Relaxed structures: Pm-3m Na3OCl(100) on Cmc21 BaZnF4(010)

4 cells of Na3OCl(100) on 3 of BaZnF4(010), with [010] along [100]; the film is strained by −2.5% and −5.0% in the plane and +1.7% along its normal. The learned potential PET-MAD placed the film on the substrate, for up to three pairs of terminations. DFT then relaxed up to 6 Å on each side of the interface, with the rest of the substrate held and the rest of the film rigid, and the same atoms of each slab alone.

The interface (18 Ba, 20 Cl, 72 F, 60 Na, 20 O and 18 Zn atoms), relaxed in r2SCAN+rVV10:
208
Lattice="4.2128 0 0 0 17.294 0 0 0 56" pbc="T T F"
F 2.104 4.337 6.937
F 2.104 10.102 6.937
F 2.104 15.867 6.937
F 2.106 1.526 7.365
F 2.106 7.291 7.365
F 2.106 13.056 7.365
Ba 4.21 2.943 7.878
Ba 4.21 8.707 7.878
Ba 4.21 14.472 7.878
Zn 2.106 5.641 8.376
Zn 2.106 11.405 8.376
Zn 2.106 17.17 8.376
F 0.001 5.594 8.631
F 0.001 11.359 8.631
F 0.001 17.123 8.631
F 2.108 3.821 9.462
F 2.108 9.586 9.462
F 2.108 15.351 9.462
F 2.107 0.862 10.125
F 2.107 6.627 10.125
F 2.107 12.391 10.125
F 0.001 2.649 10.865
F 0.001 8.413 10.865
F 0.001 14.178 10.865
Zn 2.106 2.677 11.06
Zn 2.106 8.441 11.06
Zn 2.106 14.206 11.06
Ba 0 5.754 11.841
Ba 0 11.519 11.841
Ba 0 17.284 11.841
F 2.106 4.236 12.23
F 2.106 10.001 12.23
F 2.106 15.766 12.23
F 2.106 1.475 12.634
F 2.106 7.24 12.634
F 2.106 13.005 12.634
F 0 4.358 14.061
F 0 10.122 14.061
F 0 15.887 14.061
F 0 1.354 14.466
F 0 7.119 14.466
F 0 12.883 14.466
Ba 2.106 2.872 14.855
Ba 2.106 8.636 14.855
Ba 2.106 14.401 14.855
Zn 0 5.557 15.648
Zn 0 11.321 15.648
Zn 0 17.086 15.648
F 2.106 5.519 15.821
F 2.106 11.284 15.821
F 2.106 17.048 15.821
F 0 3.696 16.53
F 0 9.46 16.53
F 0 15.225 16.53
F 0 0.813 17.329
F 0 6.578 17.329
F 0 12.343 17.329
F 2.106 2.637 18.038
F 2.106 8.401 18.038
F 2.106 14.166 18.038
Zn 0 2.674 18.211
Zn 0 8.439 18.211
Zn 0 14.204 18.211
Ba 2.106 5.754 19.004
Ba 2.106 11.519 19.004
Ba 2.106 17.284 19.004
F 0 4.236 19.393
F 0 10.001 19.393
F 0 15.766 19.393
F 0 1.475 19.797
F 0 7.24 19.797
F 0 13.005 19.797
F 2.106 4.358 21.225
F 2.106 10.122 21.225
F 2.106 15.887 21.225
F 2.106 1.354 21.629
F 2.106 7.119 21.629
F 2.106 12.883 21.629
Ba 0 2.881 21.996
Ba 0 8.656 22.045
Ba 0 14.364 22.016
Zn 2.107 5.556 22.793
Zn 2.108 11.322 22.842
Zn 2.107 17.096 22.782
F 0.004 11.327 22.903
F 0.001 17.061 22.927
F 0.001 5.479 22.968
F 2.107 3.67 23.677
F 2.106 9.48 23.734
F 2.107 15.313 23.776
F 2.107 6.614 24.437
F 2.108 0.832 24.486
F 2.106 12.47 24.455
F 0.004 8.33 25.224
F 0.003 2.607 25.275
Zn 2.108 2.648 25.371
Zn 2.109 8.412 25.423
Zn 2.107 14.256 25.418
F 0.002 14.373 25.466
Ba 0.002 5.657 26.035
Ba 0.002 17.241 26.021
F 2.108 4.286 26.368
F 2.108 10.041 26.518
Ba 0.002 11.584 26.492
F 2.109 15.771 26.741
F 2.108 13.081 26.944
F 2.108 7.123 27.002
F 2.108 1.64 27.087
Na 4.207 14.907 28.135
Na 0 2.281 28.335
Na 2.11 8.847 28.435
O 0.002 17.21 28.51
Na 2.108 4.37 28.615
O 0.002 4.585 28.609
Na 2.108 17.273 28.757
O 0 12.786 28.883
O 0.003 8.888 29.019
Na 0 6.732 29.058
Na 2.106 13.015 29.118
Na 4.21 10.84 29.784
Cl 2.109 2.194 30.917
Na 0.005 0.052 30.96
Na 0.003 4.337 31.003
Na 0.001 13.322 31.148
Cl 2.109 15.24 31.071
Cl 2.112 6.483 31.177
Na 0.019 8.525 31.182
Cl 2.106 11.034 31.417
O 0.005 0.098 33.366
Na 2.112 0.098 33.366
Na 0.005 2.259 33.366
O 0.005 4.421 33.366
Na 2.112 4.421 33.366
Na 0.005 6.583 33.366
O 0.005 8.745 33.366
Na 2.112 8.745 33.366
Na 0.005 10.906 33.366
O 0.005 13.068 33.366
Na 2.112 13.068 33.366
Na 0.005 15.23 33.366
Na 0.005 0.098 35.62
Cl 2.112 2.259 35.62
Na 0.005 4.421 35.62
Cl 2.112 6.583 35.62
Na 0.005 8.745 35.62
Cl 2.112 10.906 35.62
Na 0.005 13.068 35.62
Cl 2.112 15.23 35.62
O 0.005 0.098 37.873
Na 2.112 0.098 37.873
Na 0.005 2.259 37.873
O 0.005 4.421 37.873
Na 2.112 4.421 37.873
Na 0.005 6.583 37.873
O 0.005 8.745 37.873
Na 2.112 8.745 37.873
Na 0.005 10.906 37.873
O 0.005 13.068 37.873
Na 2.112 13.068 37.873
Na 0.005 15.23 37.873
Na 0.005 0.098 40.127
Cl 2.112 2.259 40.127
Na 0.005 4.421 40.127
Cl 2.112 6.583 40.127
Na 0.005 8.745 40.127
Cl 2.112 10.906 40.127
Na 0.005 13.068 40.127
Cl 2.112 15.23 40.127
O 0.005 0.098 42.381
Na 2.112 0.098 42.381
Na 0.005 2.259 42.381
O 0.005 4.421 42.381
Na 2.112 4.421 42.381
Na 0.005 6.583 42.381
O 0.005 8.745 42.381
Na 2.112 8.745 42.381
Na 0.005 10.906 42.381
O 0.005 13.068 42.381
Na 2.112 13.068 42.381
Na 0.005 15.23 42.381
Na 0.001 0.092 44.624
Cl 2.108 2.263 44.622
Na 0.001 4.416 44.624
Cl 2.108 6.586 44.622
Na 0.001 8.739 44.624
Cl 2.108 10.91 44.622
Na 0.001 13.063 44.624
Cl 2.108 15.233 44.622
O 0.003 0.1 46.873
Na 2.108 0.104 46.867
Na 4.205 2.262 46.866
O 0.003 4.423 46.873
Na 2.108 4.428 46.867
Na 4.205 6.586 46.866
O 0.003 8.747 46.873
Na 2.108 8.751 46.867
Na 4.205 10.909 46.866
O 0.003 13.07 46.873
Na 2.108 13.075 46.867
Na 4.205 15.233 46.866
Cl 2.107 2.262 49.017
Cl 2.107 6.585 49.017
Cl 2.107 10.909 49.017
Cl 2.107 15.233 49.017
Na 0.004 0.098 49.085
Na 0.004 4.422 49.085
Na 0.004 8.745 49.085
Na 0.004 13.069 49.085

The strained slab of Pm-3m Na3OCl(100) alone (20 Cl, 60 Na and 20 O atoms), relaxed in r2SCAN+rVV10:
100
Lattice="4.2128 0 0 0 17.294 0 0 0 34.56" pbc="T T F"
Na 2.112 0.072 6.934
Na 2.118 8.732 6.939
Na 2.118 13.058 6.921
Na 2.116 4.393 6.959
O 0.004 0.083 7.401
O 0.008 4.406 7.403
O 0.009 8.735 7.393
O 0.009 13.057 7.392
Na 0.004 6.572 7.642
Na 0.011 2.244 7.677
Na 0.004 10.896 7.659
Na 0.012 15.216 7.684
Na 4.209 0.087 9.665
Cl 2.105 2.25 9.706
Na 0.014 4.418 9.666
Cl 2.105 6.576 9.692
Na 0.017 8.725 9.663
Cl 2.107 10.894 9.697
Na 0.012 13.046 9.665
Cl 2.11 15.222 9.709
O 0.008 0.086 11.919
Na 2.114 0.086 11.919
Na 0.008 2.248 11.919
O 0.008 4.41 11.919
Na 2.114 4.41 11.919
Na 0.008 6.571 11.919
O 0.008 8.733 11.919
Na 2.114 8.733 11.919
Na 0.008 10.895 11.919
O 0.008 13.056 11.919
Na 2.114 13.056 11.919
Na 0.008 15.218 11.919
Na 0.008 0.086 14.173
Cl 2.114 2.248 14.173
Na 0.008 4.41 14.173
Cl 2.114 6.571 14.173
Na 0.008 8.733 14.173
Cl 2.114 10.895 14.173
Na 0.008 13.056 14.173
Cl 2.114 15.218 14.173
O 0.008 0.086 16.427
Na 2.114 0.086 16.427
Na 0.008 2.248 16.427
O 0.008 4.41 16.427
Na 2.114 4.41 16.427
Na 0.008 6.571 16.427
O 0.008 8.733 16.427
Na 2.114 8.733 16.427
Na 0.008 10.895 16.427
O 0.008 13.056 16.427
Na 2.114 13.056 16.427
Na 0.008 15.218 16.427
Na 0.008 0.086 18.681
Cl 2.114 2.248 18.681
Na 0.008 4.41 18.681
Cl 2.114 6.571 18.681
Na 0.008 8.733 18.681
Cl 2.114 10.895 18.681
Na 0.008 13.056 18.681
Cl 2.114 15.218 18.681
O 0.008 0.086 20.934
Na 2.114 0.086 20.934
Na 0.008 2.248 20.934
O 0.008 4.41 20.934
Na 2.114 4.41 20.934
Na 0.008 6.571 20.934
O 0.008 8.733 20.934
Na 2.114 8.733 20.934
Na 0.008 10.895 20.934
O 0.008 13.056 20.934
Na 2.114 13.056 20.934
Na 0.008 15.218 20.934
Na 0.003 0.081 23.178
Cl 2.11 2.251 23.175
Na 0.003 4.404 23.178
Cl 2.11 6.575 23.175
Na 0.003 8.728 23.178
Cl 2.11 10.898 23.175
Na 0.003 13.051 23.178
Cl 2.11 15.222 23.175
O 0.005 0.088 25.426
Na 2.11 0.093 25.42
Na 4.207 2.251 25.419
O 0.005 4.412 25.426
Na 2.11 4.416 25.42
Na 4.207 6.574 25.419
O 0.005 8.735 25.426
Na 2.11 8.74 25.42
Na 4.207 10.898 25.419
O 0.005 13.059 25.426
Na 2.11 13.063 25.42
Na 4.207 15.221 25.419
Na 0.006 0.087 27.639
Cl 2.109 2.25 27.571
Na 0.006 4.41 27.639
Cl 2.109 6.574 27.571
Na 0.006 8.734 27.639
Cl 2.109 10.897 27.571
Na 0.006 13.057 27.639
Cl 2.109 15.221 27.571

The interface (18 Ba, 20 Cl, 72 F, 60 Na, 20 O and 18 Zn atoms), relaxed in r2SCAN+rVV10:
208
Lattice="4.2128 0 0 0 17.294 0 0 0 56" pbc="T T F"
F 2.104 4.337 6.616
F 2.104 10.102 6.616
F 2.104 15.867 6.616
F 2.106 1.526 7.044
F 2.106 7.291 7.044
F 2.106 13.056 7.044
Ba 4.21 2.943 7.556
Ba 4.21 8.707 7.556
Ba 4.21 14.472 7.556
Zn 2.106 5.641 8.054
Zn 2.106 11.405 8.054
Zn 2.106 17.17 8.054
F 0.001 5.594 8.309
F 0.001 11.359 8.309
F 0.001 17.123 8.309
F 2.108 3.821 9.14
F 2.108 9.586 9.14
F 2.108 15.351 9.14
F 2.107 0.862 9.803
F 2.107 6.627 9.803
F 2.107 12.391 9.803
F 0.001 2.649 10.543
F 0.001 8.413 10.543
F 0.001 14.178 10.543
Zn 2.106 2.677 10.738
Zn 2.106 8.441 10.738
Zn 2.106 14.206 10.738
Ba 0 5.754 11.519
Ba 0 11.519 11.519
Ba 0 17.284 11.519
F 2.106 4.236 11.908
F 2.106 10.001 11.908
F 2.106 15.766 11.908
F 2.106 1.475 12.312
F 2.106 7.24 12.312
F 2.106 13.005 12.312
F 0 4.358 13.74
F 0 10.122 13.74
F 0 15.887 13.74
F 0 1.354 14.144
F 0 7.119 14.144
F 0 12.883 14.144
Ba 2.106 2.872 14.533
Ba 2.106 8.636 14.533
Ba 2.106 14.401 14.533
Zn 0 5.557 15.326
Zn 0 11.321 15.326
Zn 0 17.086 15.326
F 2.106 5.519 15.499
F 2.106 11.284 15.499
F 2.106 17.048 15.499
F 0 3.696 16.208
F 0 9.46 16.208
F 0 15.225 16.208
F 0 0.813 17.008
F 0 6.578 17.008
F 0 12.343 17.008
F 2.106 2.637 17.716
F 2.106 8.401 17.716
F 2.106 14.166 17.716
Zn 0 2.674 17.889
Zn 0 8.439 17.889
Zn 0 14.204 17.889
Ba 2.106 5.754 18.682
Ba 2.106 11.519 18.682
Ba 2.106 17.284 18.682
F 0 4.236 19.071
F 0 10.001 19.071
F 0 15.766 19.071
F 0 1.475 19.476
F 0 7.24 19.476
F 0 13.005 19.476
F 2.106 4.358 20.903
F 2.106 10.122 20.903
F 2.106 15.887 20.903
F 2.106 1.354 21.307
F 2.106 7.119 21.307
F 2.106 12.883 21.307
Ba 0 2.865 21.712
Ba 0 14.393 21.703
Ba 0 8.617 21.753
Zn 2.107 5.56 22.478
Zn 2.107 11.31 22.473
Zn 2.107 17.088 22.459
F 0 17.046 22.643
F 0 5.531 22.68
F 0 11.281 22.653
F 2.107 3.729 23.373
F 2.107 15.272 23.391
F 2.107 9.536 23.51
F 2.107 0.857 24.099
F 2.107 6.73 24.067
F 2.107 12.405 24.1
F 0.001 2.619 24.833
F 0.001 14.213 24.848
F 0.001 8.473 25.014
Zn 2.107 2.673 25.074
Zn 2.107 14.235 25.06
Zn 2.107 8.471 25.24
Ba 0 5.711 25.654
Ba 0.001 11.549 25.719
Ba 0.001 17.241 25.687
F 2.107 4.317 26.066
F 2.107 15.784 26.242
F 2.107 10.083 26.37
F 2.107 1.421 26.583
F 2.107 7.063 26.612
F 2.107 13.031 26.578
Na 2.108 14.493 28.454
Cl 0 4.127 28.619
Na 2.108 2.077 28.662
Na 2.108 10.079 28.729
Cl 0.001 16.826 28.739
Na 2.106 6.215 28.755
Cl 0.001 12.245 28.783
Cl 0.001 8.171 28.862
Na 2.107 16.823 30.653
Na 2.108 12.467 30.846
O 2.108 14.639 30.769
Na 0.002 14.659 30.839
O 2.108 1.724 30.868
Na 0 6.04 30.907
Na 0.002 10.309 30.939
Na 0.001 1.606 30.992
Na 2.105 3.88 31.043
O 2.107 6.024 30.988
O 2.108 10.312 30.974
Na 2.107 8.172 31.143
Na 2.109 14.675 33.108
Cl 0.001 16.821 33.127
Na 2.109 1.626 33.163
Cl 0.001 3.809 33.195
Na 2.108 5.997 33.212
Cl 0.001 8.168 33.241
Na 2.109 10.408 33.198
Cl 0.002 12.539 33.175
Na 0.002 1.687 35.434
O 2.108 1.687 35.434
Na 2.108 3.849 35.434
Na 0.002 6.011 35.434
O 2.108 6.011 35.434
Na 2.108 8.173 35.434
Na 0.002 10.334 35.434
O 2.108 10.334 35.434
Na 2.108 12.496 35.434
Na 0.002 14.658 35.434
O 2.108 14.658 35.434
Na 2.108 16.82 35.434
Na 2.108 1.687 37.688
Cl 0.002 3.849 37.688
Na 2.108 6.011 37.688
Cl 0.002 8.173 37.688
Na 2.108 10.334 37.688
Cl 0.002 12.496 37.688
Na 2.108 14.658 37.688
Cl 0.002 16.82 37.688
Na 0.002 1.687 39.942
O 2.108 1.687 39.942
Na 2.108 3.849 39.942
Na 0.002 6.011 39.942
O 2.108 6.011 39.942
Na 2.108 8.173 39.942
Na 0.002 10.334 39.942
O 2.108 10.334 39.942
Na 2.108 12.496 39.942
Na 0.002 14.658 39.942
O 2.108 14.658 39.942
Na 2.108 16.82 39.942
Na 2.108 1.687 42.196
Cl 0.002 3.849 42.196
Na 2.108 6.011 42.196
Cl 0.002 8.173 42.196
Na 2.108 10.334 42.196
Cl 0.002 12.496 42.196
Na 2.108 14.658 42.196
Cl 0.002 16.82 42.196
Na 0.002 1.687 44.45
O 2.108 1.687 44.45
Na 2.108 3.849 44.45
Na 0.002 6.011 44.45
O 2.108 6.011 44.45
Na 2.108 8.173 44.45
Na 0.002 10.334 44.45
O 2.108 10.334 44.45
Na 2.108 12.496 44.45
Na 0.002 14.658 44.45
O 2.108 14.658 44.45
Na 2.108 16.82 44.45
Na 2.115 1.682 46.704
Cl 4.203 3.852 46.665
Na 2.115 6.005 46.704
Cl 4.203 8.176 46.665
Na 2.115 10.329 46.704
Cl 4.203 12.499 46.665
Na 2.115 14.653 46.704
Cl 4.203 16.823 46.665
Na 2.103 3.843 48.701
Na 2.103 8.166 48.701
Na 2.103 12.49 48.701
Na 2.103 16.813 48.701
O 2.105 1.681 48.97
O 2.105 6.005 48.97
O 2.105 10.329 48.97
O 2.105 14.652 48.97
Na 0 1.671 49.433
Na 0 5.994 49.433
Na 0 10.318 49.433
Na 0 14.641 49.433

The strained slab of Pm-3m Na3OCl(100) alone (20 Cl, 60 Na and 20 O atoms), relaxed in r2SCAN+rVV10:
100
Lattice="4.2128 0 0 0 17.294 0 0 0 34.56" pbc="T T F"
Na 2.11 1.68 6.9
Cl 0.001 3.844 6.948
Na 2.11 6.003 6.9
Cl 0.001 8.167 6.948
Na 2.11 10.327 6.9
Cl 0.001 12.491 6.948
Na 2.11 14.651 6.9
Cl 0.001 16.814 6.948
Na 0.003 1.679 9.139
O 2.109 1.681 9.127
Na 2.108 3.842 9.136
Na 0.003 6.002 9.139
O 2.109 6.004 9.127
Na 2.108 8.166 9.136
Na 0.003 10.325 9.139
O 2.109 10.328 9.127
Na 2.108 12.489 9.136
Na 0.003 14.649 9.139
O 2.109 14.651 9.127
Na 2.108 16.813 9.136
Na 2.11 1.679 11.384
Cl 0.003 3.843 11.391
Na 2.11 6.003 11.384
Cl 0.003 8.166 11.391
Na 2.11 10.326 11.384
Cl 0.003 12.49 11.391
Na 2.11 14.65 11.384
Cl 0.003 16.813 11.391
Na 0.005 1.68 13.635
O 2.111 1.68 13.635
Na 2.111 3.842 13.635
Na 0.005 6.004 13.635
O 2.111 6.004 13.635
Na 2.111 8.165 13.635
Na 0.005 10.327 13.635
O 2.111 10.327 13.635
Na 2.111 12.489 13.635
Na 0.005 14.651 13.635
O 2.111 14.651 13.635
Na 2.111 16.812 13.635
Na 2.111 1.68 15.889
Cl 0.005 3.842 15.889
Na 2.111 6.004 15.889
Cl 0.005 8.165 15.889
Na 2.111 10.327 15.889
Cl 0.005 12.489 15.889
Na 2.111 14.651 15.889
Cl 0.005 16.812 15.889
Na 0.005 1.68 18.143
O 2.111 1.68 18.143
Na 2.111 3.842 18.143
Na 0.005 6.004 18.143
O 2.111 6.004 18.143
Na 2.111 8.165 18.143
Na 0.005 10.327 18.143
O 2.111 10.327 18.143
Na 2.111 12.489 18.143
Na 0.005 14.651 18.143
O 2.111 14.651 18.143
Na 2.111 16.812 18.143
Na 2.111 1.68 20.397
Cl 0.005 3.842 20.397
Na 2.111 6.004 20.397
Cl 0.005 8.165 20.397
Na 2.111 10.327 20.397
Cl 0.005 12.489 20.397
Na 2.111 14.651 20.397
Cl 0.005 16.812 20.397
Na 0.005 1.68 22.651
O 2.111 1.68 22.651
Na 2.111 3.842 22.651
Na 0.005 6.004 22.651
O 2.111 6.004 22.651
Na 2.111 8.165 22.651
Na 0.005 10.327 22.651
O 2.111 10.327 22.651
Na 2.111 12.489 22.651
Na 0.005 14.651 22.651
O 2.111 14.651 22.651
Na 2.111 16.812 22.651
Na 2.118 1.675 24.905
Cl 4.206 3.845 24.866
Na 2.118 5.998 24.905
Cl 4.206 8.169 24.866
Na 2.118 10.322 24.905
Cl 4.206 12.492 24.866
Na 2.118 14.645 24.905
Cl 4.206 16.816 24.866
Na 2.106 3.836 26.902
Na 2.106 8.159 26.902
Na 2.106 12.483 26.902
Na 2.106 16.806 26.902
O 2.108 1.674 27.171
O 2.108 5.998 27.171
O 2.108 10.321 27.171
O 2.108 14.645 27.171
Na 0.003 1.663 27.634
Na 0.003 5.987 27.634
Na 0.003 10.311 27.634
Na 0.003 14.634 27.634
